Relaxed structures from a DFT study of interstitial H at the threading edge (a-type) dislocation in SiC (P63mc)

They can include metastable forms and reference structures, such as a clean host or a free molecule. Learned potentials proposed many of the starting structures, and made any amorphous part.

The defect in the dipole's cell (C240HSi240, charge +1), relaxed in r2SCAN:
481
Lattice="13.9724 -16.1839 0.0157 16.7774 16.1839 -0.0009 0 0 10.0766" pbc="T T T"
Si 3.009 -3.27 0.005
Si 8.903 -3.332 0.009
Si 11.852 -3.2 0.008
Si 9.946 -0.524 0.008
Si 12.959 -0.447 0.007
Si 16.018 -0.388 0.011
Si 23.333 -0.294 0.013
Si 4.048 2.11 0.01
Si 7.647 2.099 0.023
Si 10.847 2.243 0.004
Si 9.008 4.914 0.002
Si 21.186 5.195 0.007
Si 4.806 -0.772 0.076
Si 7.113 -0.802 0.111
Si 19.17 -0.262 0.055
C 5.958 -3.472 1.849
C 22.605 2.498 1.849
C 19.718 2.591 1.844
C 14.842 -13.966 1.899
C 10.427 -11.253 1.889
C 13.495 -11.275 1.897
C 16.628 -11.31 1.907
C 9 -8.593 1.882
C 12.038 -8.606 1.892
C 15.117 -8.589 1.9
C 18.235 -8.562 1.906
C 21.333 -8.537 1.909
C 7.484 -6.01 1.876
C 10.505 -5.963 1.887
C 13.531 -5.905 1.895
C 16.619 -5.845 1.899
C 19.761 -5.723 1.91
C 22.894 -5.748 1.902
C 8.909 -3.366 1.884
C 3.022 -3.264 1.887
C 11.854 -3.225 1.896
C 14.889 -3.166 1.899
C 18.022 -3.06 1.904
C 24.612 -3.077 1.9
C 21.377 -2.913 1.898
C 7.3 -0.76 1.936
C 4.677 -0.68 1.926
C 1.833 -0.493 1.875
C 10.036 -0.545 1.887
C 12.976 -0.457 1.892
C 15.992 -0.392 1.899
C 26.515 -0.413 1.898
C 29.583 -0.444 1.897
C 23.389 -0.315 1.909
C 18.989 -0.159 1.896
C 4.105 2.099 1.896
C 7.505 2.059 1.904
C 10.776 2.214 1.895
C 28.511 2.249 1.891
C 13.881 2.298 1.886
C 25.487 2.303 1.881
C 16.857 2.393 1.868
C 5.819 4.818 1.893
C 8.977 4.889 1.901
C 12.102 4.976 1.892
C 15.157 5.037 1.884
C 24.2 5.032 1.874
C 18.149 5.115 1.873
C 21.181 5.134 1.88
C 22.724 7.648 1.877
C 10.468 7.676 1.892
C 13.562 7.699 1.887
C 16.608 7.721 1.882
C 19.65 7.693 1.878
C 21.2 10.216 1.874
C 18.176 10.331 1.882
C 12.054 10.389 1.886
C 15.136 10.379 1.884
C 16.816 13.032 1.885
C 13.762 13.063 1.885
Si 13.209 -14.86 2.526
Si 11.92 -12.161 2.525
Si 15.018 -12.183 2.524
Si 10.5 -9.492 2.524
Si 13.565 -9.495 2.526
Si 16.67 -9.493 2.526
Si 19.789 -9.508 2.526
Si 9.002 -6.858 2.523
Si 5.948 -6.819 2.521
Si 12.03 -6.839 2.524
Si 15.093 -6.788 2.525
Si 18.213 -6.714 2.527
Si 21.325 -6.678 2.529
Si 7.455 -4.295 2.515
Si 4.45 -4.249 2.514
Si 10.422 -4.213 2.522
Si 13.41 -4.121 2.524
Si 16.507 -4.04 2.525
Si 26.142 -4.008 2.53
Si 19.717 -3.852 2.538
Si 22.974 -3.927 2.532
Si 5.978 -1.772 2.511
Si 8.729 -1.622 2.521
Si 3.19 -1.504 2.533
Si 11.571 -1.44 2.521
Si 14.561 -1.379 2.516
Si 17.673 -1.273 2.507
Si 24.897 -1.307 2.532
Si 27.996 -1.347 2.53
Si 5.71 0.978 2.472
Si 9.282 1.175 2.506
Si 2.369 1.256 2.505
Si 12.437 1.32 2.514
Si 15.471 1.39 2.511
Si 26.923 1.358 2.525
Si 18.402 1.53 2.49
Si 23.93 1.452 2.53
Si 4.209 3.915 2.501
Si 7.419 3.896 2.501
Si 10.591 4.019 2.511
Si 13.68 4.091 2.515
Si 25.65 4.074 2.521
Si 16.697 4.164 2.511
Si 22.666 4.241 2.527
Si 19.67 4.303 2.524
Si 8.928 6.724 2.516
Si 12.034 6.78 2.517
Si 15.1 6.813 2.517
Si 18.125 6.85 2.519
Si 24.236 6.768 2.521
Si 21.182 6.851 2.522
Si 19.665 9.417 2.52
Si 10.481 9.496 2.515
Si 13.588 9.485 2.516
Si 16.639 9.475 2.519
Si 15.258 12.149 2.517
Si 18.268 12.08 2.52
Si 17.06 14.805 2.515
Si 21.759 -1.16 2.592
Si 21.129 1.842 2.638
C 5.956 -1.862 4.327
C 13.258 -14.866 4.425
C 11.942 -12.17 4.42
C 15.036 -12.187 4.424
C 10.508 -9.502 4.415
C 13.574 -9.501 4.421
C 16.677 -9.495 4.428
C 19.792 -9.52 4.435
C 9.004 -6.87 4.406
C 12.029 -6.851 4.416
C 5.944 -6.83 4.401
C 15.091 -6.794 4.425
C 18.216 -6.718 4.434
C 21.328 -6.686 4.436
C 4.443 -4.279 4.387
C 7.455 -4.326 4.391
C 10.418 -4.239 4.405
C 13.391 -4.136 4.419
C 16.492 -4.047 4.43
C 26.162 -4.017 4.431
C 22.981 -3.945 4.442
C 19.731 -3.837 4.444
C 8.753 -1.699 4.401
C 3.233 -1.526 4.407
C 11.524 -1.468 4.415
C 14.496 -1.406 4.413
C 28.056 -1.359 4.423
C 17.587 -1.32 4.396
C 24.971 -1.317 4.417
C 5.656 1.058 4.416
C 9.257 1.176 4.423
C 2.408 1.26 4.416
C 12.382 1.308 4.42
C 26.974 1.346 4.418
C 15.407 1.382 4.416
C 23.981 1.425 4.41
C 18.309 1.569 4.4
C 21.141 1.698 4.374
C 4.213 3.925 4.411
C 7.41 3.869 4.415
C 10.577 4.008 4.416
C 13.659 4.077 4.415
C 25.665 4.061 4.415
C 16.674 4.16 4.409
C 22.679 4.223 4.403
C 19.656 4.276 4.402
C 8.922 6.71 4.419
C 12.029 6.768 4.416
C 15.094 6.804 4.412
C 18.12 6.84 4.403
C 21.177 6.838 4.399
C 24.24 6.763 4.406
C 19.663 9.404 4.398
C 10.484 9.483 4.42
C 13.594 9.477 4.413
C 16.645 9.467 4.406
C 15.282 12.138 4.409
C 18.286 12.069 4.4
C 17.114 14.789 4.41
C 21.85 -1.214 4.45
H 21.121 -0.505 4.853
Si 14.877 -13.971 5.047
Si 10.444 -11.261 5.045
Si 13.511 -11.283 5.044
Si 16.635 -11.316 5.041
Si 9.003 -8.6 5.043
Si 12.041 -8.616 5.044
Si 15.118 -8.597 5.044
Si 18.235 -8.577 5.046
Si 21.332 -8.554 5.047
Si 7.48 -6.029 5.042
Si 10.498 -5.98 5.044
Si 13.519 -5.918 5.044
Si 16.608 -5.858 5.047
Si 22.91 -5.772 5.049
Si 19.76 -5.747 5.046
Si 5.953 -3.52 5.045
Si 8.896 -3.422 5.049
Si 3.048 -3.28 5.034
Si 11.821 -3.243 5.043
Si 14.85 -3.183 5.045
Si 4.79 -0.7 5.002
Si 12.886 -0.468 5.05
Si 26.603 -0.421 5.045
Si 23.539 -0.326 5.032
Si 7.491 2.016 5.039
Si 4.106 2.112 5.023
Si 10.743 2.209 5.039
Si 28.553 2.241 5.047
Si 13.828 2.291 5.045
Si 25.528 2.294 5.048
Si 19.732 2.546 5.042
Si 22.61 2.475 5.033
Si 5.818 4.804 5.031
Si 8.965 4.864 5.028
Si 12.087 4.965 5.035
Si 15.138 5.034 5.039
Si 24.207 5.03 5.044
Si 18.145 5.11 5.043
Si 21.179 5.117 5.032
Si 22.721 7.638 5.04
Si 10.469 7.659 5.033
Si 13.562 7.692 5.036
Si 16.61 7.716 5.038
Si 19.65 7.685 5.038
Si 21.198 10.202 5.039
Si 18.187 10.324 5.036
Si 12.07 10.378 5.035
Si 15.152 10.372 5.036
Si 16.852 13.023 5.035
Si 13.802 13.056 5.034
Si 17.997 -3.082 5.054
Si 24.654 -3.087 5.052
Si 21.43 -2.982 5.069
Si 7.267 -1.023 5.098
Si 9.957 -0.562 5.064
Si 1.913 -0.502 5.056
Si 29.656 -0.452 5.052
Si 15.839 -0.374 5.055
Si 18.577 -0.054 5.144
Si 16.788 2.418 5.055
C 14.864 -13.967 6.941
C 13.503 -11.271 6.934
C 16.627 -11.308 6.936
C 10.439 -11.247 6.93
C 9.006 -8.577 6.923
C 12.04 -8.597 6.93
C 15.116 -8.587 6.937
C 18.234 -8.577 6.944
C 21.333 -8.548 6.946
C 7.485 -5.998 6.916
C 10.496 -5.946 6.925
C 13.522 -5.898 6.934
C 16.614 -5.849 6.943
C 19.753 -5.743 6.946
C 22.881 -5.737 6.95
C 5.953 -3.498 6.906
C 3.04 -3.278 6.904
C 8.871 -3.35 6.914
C 11.816 -3.219 6.927
C 14.862 -3.164 6.934
C 18.004 -3.072 6.945
C 24.6 -3.066 6.945
C 5.131 -0.783 6.875
C 6.77 -0.807 6.889
C 2.034 -0.508 6.938
C 9.804 -0.548 6.941
C 12.867 -0.465 6.934
C 29.676 -0.451 6.94
C 15.904 -0.406 6.933
C 26.596 -0.42 6.934
C 18.937 -0.307 6.899
C 23.547 -0.338 6.907
C 4.106 2.115 6.926
C 7.582 2.091 6.937
C 10.792 2.23 6.935
C 28.54 2.247 6.935
C 13.872 2.297 6.935
C 25.517 2.302 6.932
C 16.86 2.373 6.935
C 19.738 2.583 6.901
C 22.631 2.55 6.895
C 5.829 4.797 6.932
C 8.993 4.901 6.924
C 12.107 4.987 6.927
C 15.161 5.037 6.926
C 18.156 5.123 6.918
C 24.209 5.058 6.92
C 21.181 5.176 6.9
C 10.469 7.683 6.929
C 13.566 7.706 6.926
C 16.612 7.729 6.92
C 19.647 7.712 6.913
C 22.724 7.672 6.915
C 21.197 10.224 6.912
C 18.182 10.339 6.915
C 12.054 10.397 6.929
C 15.145 10.387 6.923
C 16.847 13.034 6.918
C 13.779 13.066 6.922
C 21.314 -2.881 6.961
Si 4.579 -2.491 7.546
Si 20.114 0.906 7.546
Si 22.331 0.852 7.535
Si 21.196 3.485 7.548
Si 16.52 -13.11 7.569
Si 13.356 -13.049 7.567
Si 11.99 -10.368 7.565
Si 15.081 -10.391 7.565
Si 18.227 -10.433 7.567
Si 8.967 -10.31 7.565
Si 7.49 -7.711 7.562
Si 10.523 -7.702 7.564
Si 13.567 -7.691 7.564
Si 16.66 -7.673 7.566
Si 19.775 -7.616 7.567
Si 22.876 -7.591 7.57
Si 5.957 -5.181 7.563
Si 8.963 -5.095 7.567
Si 11.967 -5.004 7.563
Si 15.023 -4.967 7.564
Si 18.133 -4.894 7.565
Si 24.49 -4.867 7.566
Si 21.312 -4.785 7.573
Si 7.342 -2.545 7.569
Si 10.245 -2.33 7.564
Si 13.254 -2.256 7.563
Si 16.327 -2.202 7.565
Si 26.258 -2.192 7.565
Si 19.515 -2.083 7.556
Si 23.078 -2.084 7.566
Si 3.756 0.341 7.566
Si 8.085 0.338 7.587
Si 0.56 0.446 7.559
Si 11.227 0.454 7.571
Si 14.279 0.521 7.573
Si 25.158 0.539 7.567
Si 28.208 0.48 7.569
Si 17.267 0.621 7.593
Si 5.837 2.927 7.57
Si 9.121 3.093 7.559
Si 12.271 3.196 7.562
Si 27.074 3.174 7.567
Si 15.31 3.267 7.569
Si 24.131 3.33 7.559
Si 18.25 3.398 7.562
Si 7.386 5.773 7.554
Si 10.517 5.862 7.555
Si 13.61 5.922 7.558
Si 16.639 5.981 7.56
Si 19.659 5.999 7.559
Si 22.716 5.961 7.56
Si 21.19 8.514 7.559
Si 12.02 8.598 7.555
Si 15.097 8.617 7.556
Si 18.142 8.598 7.557
Si 19.728 11.162 7.556
Si 13.635 11.287 7.553
Si 16.704 11.266 7.555
Si 18.424 13.903 7.554
Si 15.382 13.961 7.552
C 8.954 -10.307 9.446
C 7.493 -7.696 9.442
C 5.962 -5.15 9.434
C 8.981 -5.077 9.449
C 4.522 -2.476 9.428
C 7.401 -2.503 9.435
C 3.565 0.37 9.435
C 8.287 0.378 9.442
C 20.406 0.893 9.429
C 22.037 0.858 9.425
C 15.361 3.277 9.449
C 24.097 3.329 9.43
C 18.292 3.394 9.426
C 21.199 3.53 9.415
C 16.653 5.983 9.444
C 19.663 6.014 9.438
C 22.719 5.976 9.437
C 21.194 8.525 9.44
C 15.094 8.623 9.448
C 18.138 8.603 9.444
C 19.714 11.167 9.445
C 13.615 11.296 9.449
C 16.686 11.275 9.448
C 18.372 13.915 9.445
C 15.331 13.969 9.447
C 14.431 -15.725 9.459
C 16.49 -13.1 9.472
C 13.316 -13.039 9.462
C 11.976 -10.36 9.457
C 15.07 -10.382 9.466
C 18.227 -10.43 9.474
C 10.524 -7.693 9.451
C 13.569 -7.679 9.461
C 16.665 -7.663 9.467
C 19.775 -7.6 9.474
C 22.876 -7.581 9.473
C 11.985 -4.986 9.458
C 15.042 -4.95 9.462
C 18.148 -4.874 9.468
C 24.475 -4.858 9.467
C 21.313 -4.774 9.478
C 10.299 -2.304 9.453
C 13.311 -2.238 9.459
C 16.385 -2.181 9.465
C 26.206 -2.186 9.465
C 19.577 -2.06 9.477
C 23.022 -2.085 9.469
C 11.345 0.476 9.452
C 14.391 0.532 9.459
C 25.021 0.547 9.464
C 28.12 0.488 9.461
C 17.446 0.61 9.458
C 5.842 2.887 9.467
C 9.157 3.11 9.466
C 12.318 3.211 9.458
C 27.033 3.184 9.452
C 7.389 5.778 9.461
C 10.53 5.874 9.459
C 13.626 5.931 9.452
C 12.018 8.607 9.453
Si 14.813 -13.962 10.086
Si 13.482 -11.264 10.084
Si 16.61 -11.303 10.087
Si 10.419 -11.237 10.082
Si 8.998 -8.57 10.081
Si 12.034 -8.589 10.082
Si 15.111 -8.58 10.083
Si 18.232 -8.573 10.085
Si 21.332 -8.542 10.087
Si 7.485 -5.975 10.081
Si 10.504 -5.938 10.082
Si 13.531 -5.887 10.082
Si 16.622 -5.839 10.081
Si 19.752 -5.744 10.086
Si 22.884 -5.739 10.08
Si 5.954 -3.434 10.064
Si 14.896 -3.149 10.082
Si 18.037 -3.054 10.079
Si 24.576 -3.054 10.078
Si 21.322 -2.911 10.066
Si 1.903 -0.496 10.068
Si 26.496 -0.406 10.085
Si 29.593 -0.441 10.086
Si 13.93 2.312 10.078
Si 25.462 2.316 10.078
Si 28.489 2.256 10.083
Si 16.927 2.387 10.07
Si 22.569 2.537 10.057
Si 19.814 2.572 10.057
Si 5.828 4.796 10.071
Si 12.128 4.999 10.076
Si 15.183 5.05 10.075
Si 18.181 5.126 10.074
Si 24.189 5.058 10.075
Si 10.476 7.69 10.072
Si 13.57 7.716 10.074
Si 16.618 7.734 10.076
Si 19.652 7.727 10.079
Si 22.728 7.684 10.078
Si 21.202 10.246 10.078
Si 18.172 10.345 10.077
Si 12.048 10.406 10.069
Si 15.135 10.394 10.073
Si 16.811 13.045 10.076
Si 13.747 13.078 10.071

The defect in the dipole's cell (C240HSi240, charge -3), relaxed in r2SCAN:
481
Lattice="13.9724 -16.1839 0.0157 16.7774 16.1839 -0.0009 0 0 10.0766" pbc="T T T"
Si 7.485 -5.966 0.007
Si 10.502 -5.932 0.008
Si 3.01 -3.273 0.007
Si 8.9 -3.324 0.018
Si 11.849 -3.197 0.01
Si 21.314 -2.883 0.012
Si 9.95 -0.524 0.015
Si 16.019 -0.388 0.009
Si 26.506 -0.405 0.014
Si 23.369 -0.295 0.037
Si 7.681 2.07 0.048
Si 22.575 2.523 0.011
Si 9.024 4.895 0.003
Si 21.194 5.181 0.01
Si 21.205 10.25 0.005
Si 16.813 13.043 0
Si 4.811 -0.78 0.06
Si 7.122 -0.813 0.121
Si 19.142 -0.264 0.101
C 14.806 -13.962 1.893
C 13.487 -11.27 1.895
C 16.616 -11.307 1.903
C 10.427 -11.244 1.888
C 8.997 -8.589 1.885
C 12.037 -8.603 1.892
C 15.115 -8.589 1.898
C 18.24 -8.571 1.904
C 21.338 -8.545 1.906
C 7.482 -6.001 1.88
C 10.506 -5.963 1.89
C 13.531 -5.909 1.895
C 16.619 -5.853 1.897
C 19.765 -5.711 1.909
C 22.891 -5.73 1.904
C 5.953 -3.458 1.864
C 8.918 -3.367 1.891
C 3.013 -3.276 1.886
C 11.856 -3.229 1.898
C 14.883 -3.176 1.898
C 18.002 -3.059 1.903
C 24.623 -3.08 1.905
C 21.369 -2.834 1.902
C 7.319 -0.795 1.918
C 4.654 -0.706 1.897
C 1.823 -0.498 1.875
C 10.047 -0.548 1.887
C 12.967 -0.462 1.888
C 15.94 -0.406 1.89
C 26.561 -0.416 1.899
C 29.591 -0.449 1.895
C 23.54 -0.315 1.9
C 18.862 -0.158 1.909
C 4.013 2.115 1.869
C 7.581 2.058 1.917
C 10.827 2.22 1.882
C 13.908 2.295 1.88
C 25.509 2.314 1.88
C 28.505 2.254 1.889
C 16.868 2.394 1.869
C 19.773 2.518 1.86
C 22.603 2.47 1.87
C 5.824 4.788 1.893
C 8.997 4.888 1.902
C 12.124 4.978 1.888
C 15.177 5.033 1.882
C 24.196 5.027 1.879
C 18.18 5.087 1.877
C 21.192 5.12 1.88
C 22.725 7.648 1.88
C 10.475 7.678 1.891
C 13.575 7.696 1.886
C 16.623 7.706 1.882
C 19.659 7.686 1.881
C 21.201 10.219 1.879
C 18.178 10.321 1.883
C 12.06 10.383 1.886
C 15.143 10.369 1.884
C 16.814 13.024 1.886
C 13.766 13.055 1.887
Si 13.191 -14.861 2.526
Si 11.915 -12.159 2.523
Si 15.005 -12.182 2.523
Si 10.498 -9.486 2.524
Si 13.562 -9.491 2.524
Si 16.67 -9.493 2.523
Si 19.797 -9.532 2.524
Si 5.95 -6.814 2.524
Si 8.998 -6.849 2.526
Si 12.027 -6.835 2.526
Si 15.095 -6.788 2.523
Si 18.223 -6.711 2.524
Si 21.326 -6.672 2.526
Si 7.454 -4.275 2.525
Si 4.455 -4.238 2.524
Si 10.42 -4.208 2.531
Si 13.408 -4.121 2.525
Si 16.507 -4.042 2.523
Si 26.136 -4.012 2.531
Si 22.945 -3.871 2.539
Si 19.724 -3.796 2.536
Si 5.988 -1.74 2.538
Si 3.18 -1.516 2.537
Si 11.567 -1.438 2.523
Si 14.538 -1.383 2.515
Si 28.014 -1.351 2.529
Si 17.611 -1.264 2.512
Si 24.941 -1.304 2.531
Si 5.436 0.963 2.533
Si 9.352 1.184 2.514
Si 2.31 1.258 2.515
Si 12.471 1.316 2.514
Si 15.491 1.378 2.509
Si 23.958 1.449 2.516
Si 26.928 1.354 2.525
Si 18.406 1.507 2.491
Si 21.162 1.48 2.533
Si 4.191 3.91 2.504
Si 7.448 3.851 2.519
Si 10.616 4.016 2.509
Si 13.701 4.083 2.512
Si 16.716 4.146 2.509
Si 25.652 4.076 2.519
Si 19.707 4.233 2.514
Si 22.663 4.194 2.517
Si 8.937 6.713 2.514
Si 12.044 6.778 2.514
Si 15.111 6.802 2.516
Si 18.144 6.825 2.518
Si 21.189 6.835 2.523
Si 24.234 6.762 2.521
Si 19.672 9.413 2.523
Si 10.474 9.503 2.514
Si 13.59 9.479 2.515
Si 16.646 9.461 2.519
Si 15.258 12.141 2.517
Si 18.267 12.072 2.522
Si 17.06 14.801 2.516
Si 8.735 -1.615 2.551
Si 21.805 -0.93 2.613
C 13.207 -14.868 4.423
C 11.93 -12.167 4.42
C 15.013 -12.182 4.422
C 19.8 -9.55 4.431
C 10.503 -9.496 4.416
C 13.567 -9.495 4.42
C 16.672 -9.493 4.425
C 8.999 -6.86 4.409
C 5.948 -6.82 4.404
C 12.024 -6.846 4.417
C 15.09 -6.797 4.424
C 18.223 -6.723 4.431
C 21.329 -6.691 4.434
C 7.455 -4.301 4.396
C 4.46 -4.248 4.394
C 10.411 -4.227 4.413
C 13.392 -4.141 4.42
C 16.489 -4.059 4.428
C 26.159 -4.022 4.433
C 22.975 -3.944 4.448
C 19.73 -3.817 4.441
C 6.001 -1.768 4.355
C 8.743 -1.662 4.42
C 3.192 -1.554 4.405
C 11.554 -1.475 4.415
C 14.504 -1.41 4.412
C 28.048 -1.365 4.424
C 17.533 -1.318 4.406
C 24.975 -1.312 4.425
C 21.889 -1.197 4.425
C 5.223 0.974 4.361
C 9.498 1.204 4.403
C 2.279 1.266 4.418
C 12.475 1.304 4.416
C 26.958 1.344 4.419
C 15.458 1.365 4.412
C 23.976 1.421 4.411
C 18.36 1.536 4.404
C 21.151 1.708 4.386
C 7.438 3.787 4.418
C 4.182 3.916 4.409
C 10.62 4.015 4.412
C 13.688 4.071 4.413
C 16.7 4.141 4.409
C 25.662 4.061 4.415
C 22.679 4.225 4.398
C 19.677 4.276 4.394
C 8.93 6.692 4.417
C 12.045 6.77 4.414
C 15.108 6.795 4.411
C 18.133 6.834 4.404
C 21.185 6.84 4.401
C 24.24 6.766 4.407
C 19.673 9.411 4.401
C 10.485 9.477 4.419
C 13.599 9.472 4.413
C 16.648 9.457 4.407
C 15.277 12.13 4.409
C 18.276 12.056 4.401
C 17.089 14.782 4.409
H 21.111 0.691 4.808
Si 14.805 -13.97 5.046
Si 10.435 -11.256 5.044
Si 13.5 -11.277 5.042
Si 16.628 -11.317 5.036
Si 8.998 -8.589 5.044
Si 12.037 -8.607 5.044
Si 15.118 -8.595 5.041
Si 18.246 -8.591 5.04
Si 21.336 -8.57 5.041
Si 7.479 -5.999 5.044
Si 10.493 -5.962 5.045
Si 13.519 -5.916 5.043
Si 16.613 -5.861 5.043
Si 22.908 -5.764 5.044
Si 19.766 -5.728 5.038
Si 5.975 -3.432 5.043
Si 8.885 -3.361 5.048
Si 3.037 -3.283 5.035
Si 11.824 -3.24 5.043
Si 14.853 -3.183 5.041
Si 17.987 -3.069 5.044
Si 24.64 -3.082 5.046
Si 21.432 -2.886 5.046
Si 4.736 -0.698 4.999
Si 1.886 -0.506 5.05
Si 12.917 -0.474 5.046
Si 15.893 -0.408 5.043
Si 26.588 -0.428 5.045
Si 23.489 -0.348 5.03
Si 18.784 -0.16 5.023
Si 7.715 1.733 5.043
Si 3.979 2.093 5.015
Si 10.868 2.216 5.028
Si 28.521 2.24 5.046
Si 13.898 2.276 5.039
Si 25.512 2.285 5.047
Si 22.631 2.495 5.033
Si 19.726 2.566 5.044
Si 5.839 4.732 5.021
Si 8.972 4.815 5.022
Si 12.112 4.965 5.031
Si 15.165 5.019 5.036
Si 24.205 5.031 5.041
Si 18.162 5.098 5.038
Si 21.188 5.117 5.032
Si 10.471 7.648 5.029
Si 22.724 7.648 5.041
Si 13.573 7.687 5.034
Si 16.62 7.706 5.037
Si 19.66 7.688 5.038
Si 21.21 10.229 5.04
Si 18.188 10.319 5.037
Si 12.067 10.373 5.034
Si 15.154 10.365 5.035
Si 16.845 13.018 5.034
Si 13.794 13.05 5.032
Si 7.291 -0.688 5.054
Si 9.992 -0.565 5.052
Si 29.636 -0.457 5.052
Si 16.843 2.377 5.051
C 14.833 -13.966 6.941
C 13.494 -11.267 6.933
C 16.618 -11.309 6.932
C 10.435 -11.243 6.93
C 9.005 -8.572 6.925
C 12.037 -8.592 6.931
C 15.115 -8.587 6.935
C 18.24 -8.588 6.94
C 21.339 -8.561 6.943
C 7.485 -5.99 6.919
C 10.493 -5.94 6.928
C 13.522 -5.899 6.934
C 16.619 -5.856 6.941
C 19.758 -5.743 6.942
C 22.884 -5.741 6.949
C 5.946 -3.492 6.904
C 3.028 -3.286 6.907
C 8.862 -3.337 6.919
C 11.818 -3.219 6.929
C 14.866 -3.17 6.932
C 18.006 -3.075 6.942
C 24.601 -3.068 6.946
C 5.089 -0.797 6.891
C 6.745 -0.821 6.929
C 9.818 -0.55 6.943
C 2.009 -0.515 6.934
C 12.884 -0.47 6.933
C 29.664 -0.454 6.94
C 15.915 -0.416 6.926
C 26.599 -0.421 6.936
C 18.945 -0.315 6.875
C 23.562 -0.336 6.919
C 4.061 2.11 6.927
C 7.636 2.062 6.946
C 10.843 2.228 6.93
C 28.527 2.249 6.934
C 13.907 2.291 6.929
C 25.517 2.303 6.932
C 16.885 2.361 6.931
C 22.638 2.544 6.899
C 19.755 2.573 6.907
C 5.836 4.771 6.925
C 9.01 4.884 6.921
C 12.129 4.984 6.925
C 15.181 5.029 6.924
C 18.172 5.112 6.917
C 24.21 5.058 6.921
C 21.19 5.169 6.903
C 10.477 7.675 6.927
C 13.577 7.702 6.925
C 16.622 7.721 6.921
C 19.654 7.709 6.914
C 22.728 7.674 6.917
C 21.198 10.227 6.914
C 18.182 10.332 6.917
C 12.057 10.391 6.929
C 15.148 10.38 6.923
C 16.839 13.028 6.919
C 13.775 13.061 6.923
C 21.319 -2.871 6.958
Si 4.572 -2.49 7.547
Si 5.857 2.885 7.541
Si 7.397 5.747 7.547
Si 10.528 5.848 7.55
Si 16.503 -13.116 7.565
Si 13.34 -13.047 7.567
Si 18.236 -10.453 7.56
Si 11.985 -10.363 7.564
Si 15.08 -10.391 7.562
Si 8.963 -10.306 7.565
Si 7.49 -7.7 7.564
Si 10.52 -7.692 7.565
Si 13.567 -7.688 7.563
Si 16.667 -7.679 7.562
Si 19.783 -7.619 7.562
Si 5.957 -5.163 7.562
Si 8.959 -5.073 7.567
Si 11.966 -4.998 7.563
Si 15.027 -4.968 7.561
Si 18.139 -4.89 7.562
Si 24.489 -4.868 7.566
Si 21.316 -4.766 7.568
Si 7.323 -2.51 7.559
Si 10.239 -2.321 7.564
Si 13.258 -2.257 7.561
Si 16.334 -2.202 7.562
Si 26.252 -2.194 7.566
Si 19.517 -2.068 7.556
Si 23.076 -2.079 7.572
Si 3.738 0.33 7.557
Si 8.064 0.312 7.603
Si 0.546 0.443 7.556
Si 11.24 0.447 7.567
Si 14.303 0.509 7.566
Si 25.159 0.536 7.567
Si 28.201 0.479 7.568
Si 17.303 0.592 7.565
Si 22.338 0.842 7.553
Si 20.115 0.881 7.559
Si 9.145 3.066 7.552
Si 12.306 3.188 7.559
Si 27.065 3.176 7.566
Si 15.342 3.252 7.565
Si 24.131 3.325 7.566
Si 18.269 3.38 7.568
Si 21.204 3.474 7.558
Si 13.628 5.914 7.555
Si 16.656 5.969 7.559
Si 19.669 5.992 7.56
Si 22.719 5.96 7.562
Si 21.194 8.519 7.56
Si 8.907 8.588 7.551
Si 12.025 8.59 7.553
Si 15.105 8.61 7.556
Si 18.149 8.592 7.557
Si 19.728 11.162 7.557
Si 13.634 11.282 7.553
Si 16.705 11.261 7.554
Si 18.418 13.901 7.553
Si 15.375 13.957 7.552
C 8.952 -10.303 9.447
C 7.492 -7.691 9.445
C 5.96 -5.146 9.438
C 4.518 -2.489 9.429
C 7.401 -2.514 9.435
C 3.549 0.36 9.431
C 11.356 0.471 9.45
C 17.444 0.605 9.44
C 22.047 0.844 9.445
C 20.41 0.868 9.443
C 15.382 3.272 9.445
C 24.099 3.327 9.435
C 18.311 3.382 9.433
C 21.209 3.516 9.423
C 13.645 5.928 9.449
C 16.67 5.974 9.444
C 19.673 6.008 9.439
C 22.723 5.975 9.439
C 21.198 8.526 9.442
C 15.105 8.617 9.448
C 18.145 8.597 9.445
C 19.713 11.162 9.446
C 13.619 11.29 9.45
C 16.688 11.27 9.449
C 18.368 13.911 9.447
C 15.33 13.965 9.448
C 14.425 -15.727 9.458
C 16.464 -13.099 9.464
C 13.304 -13.034 9.46
C 11.972 -10.355 9.456
C 15.065 -10.381 9.463
C 18.23 -10.444 9.47
C 10.523 -7.69 9.453
C 13.569 -7.679 9.46
C 16.669 -7.671 9.465
C 19.781 -7.606 9.471
C 22.881 -7.586 9.472
C 8.982 -5.075 9.452
C 11.987 -4.988 9.459
C 15.045 -4.955 9.461
C 18.15 -4.878 9.466
C 24.479 -4.86 9.468
C 21.315 -4.766 9.477
C 10.302 -2.307 9.456
C 13.313 -2.242 9.459
C 16.384 -2.186 9.463
C 26.21 -2.186 9.467
C 19.567 -2.057 9.481
C 23.033 -2.082 9.475
C 8.307 0.36 9.457
C 14.395 0.529 9.453
C 28.125 0.491 9.46
C 25.044 0.555 9.459
C 5.842 2.864 9.457
C 9.187 3.098 9.462
C 12.348 3.21 9.452
C 27.033 3.191 9.45
C 7.397 5.76 9.458
C 10.545 5.868 9.456
C 12.027 8.601 9.452
Si 14.798 -13.961 10.082
Si 13.478 -11.262 10.082
Si 16.606 -11.308 10.083
Si 10.417 -11.233 10.081
Si 8.997 -8.565 10.083
Si 12.033 -8.585 10.082
Si 15.112 -8.581 10.08
Si 18.239 -8.583 10.081
Si 21.338 -8.555 10.084
Si 13.532 -5.885 10.081
Si 16.627 -5.842 10.079
Si 19.759 -5.738 10.087
Si 22.88 -5.732 10.084
Si 5.958 -3.425 10.076
Si 14.898 -3.148 10.083
Si 24.574 -3.052 10.088
Si 18.036 -3.05 10.084
Si 1.903 -0.497 10.069
Si 12.962 -0.446 10.082
Si 29.594 -0.441 10.086
Si 4.024 2.103 10.066
Si 10.875 2.239 10.075
Si 13.952 2.305 10.074
Si 25.467 2.317 10.08
Si 28.484 2.258 10.082
Si 16.945 2.37 10.071
Si 19.829 2.547 10.081
Si 5.836 4.764 10.068
Si 12.145 4.992 10.073
Si 15.2 5.039 10.074
Si 18.198 5.108 10.079
Si 24.19 5.053 10.081
Si 10.481 7.683 10.071
Si 13.58 7.709 10.072
Si 16.628 7.723 10.076
Si 19.66 7.72 10.08
Si 22.731 7.684 10.081
Si 18.176 10.339 10.078
Si 12.048 10.402 10.07
Si 15.139 10.388 10.074
Si 13.746 13.075 10.073
